Relaxed structures: HPbSeBr

In HPbSeBr, a fraction x of the Br atoms was replaced by Cl. Every composition used one cell of 8 atoms with 2 of these sites, and the atoms and the lattice relaxed.

HPbSeBr (C2/m), relaxed in LDA (CP2K):
{"group": "C2/m", "cell": {"a": 11.266, "b": 4.224, "c": 8.871, "beta": 117.28}, "sites": [["Br", "4i", 0.0912, 0.5, 0.8759], ["H", "4i", 0.0762, 0, 0.6455], ["Pb", "4i", 0.1762, 0, 0.1871], ["Se", "4i", 0.1803, 0, 0.5864]]}

H2Pb2Se2BrCl (Cm), unstable to distortion according to a learned potential, relaxed in rVV10 (our DFT code):
{"group": "Cm", "cell": {"a": 11.458, "b": 4.36, "c": 9.074, "beta": 115.64}, "sites": [["Br", "2a", 0.0824, 0.5, 0.8837], ["Cl", "2a", 0.3897, 0, 0.1129], ["H", "2a", 0.077, 0, 0.6257], ["H", "2a", 0.4206, 0.5, 0.3297], ["Pb", "2a", 0.1779, 0, 0.204], ["Pb", "2a", 0.3236, 0.5, 0.8355], ["Se", "2a", 0.1948, 0, 0.5947], ["Se", "2a", 0.3341, 0.5, 0.4136]]}

HPbSeCl (C2/m), relaxed in rVV10 (our DFT code):
{"group": "C2/m", "cell": {"a": 11.01, "b": 4.303, "c": 9.336, "beta": 115.03}, "sites": [["Cl", "4i", 0.0969, 0.5, 0.8878], ["H", "4i", 0.0767, 0, 0.6556], ["Pb", "4i", 0.174, 0, 0.1738], ["Se", "4i", 0.1856, 0, 0.6006]]}

HPbSeCl (C2/m), relaxed in LDA (CP2K):
{"group": "C2/m", "cell": {"a": 10.748, "b": 4.159, "c": 8.911, "beta": 115.66}, "sites": [["Cl", "4i", 0.0988, 0.5, 0.8864], ["H", "4i", 0.074, 0, 0.6573], ["Pb", "4i", 0.1734, 0, 0.1739], ["Se", "4i", 0.1844, 0, 0.5993]]}
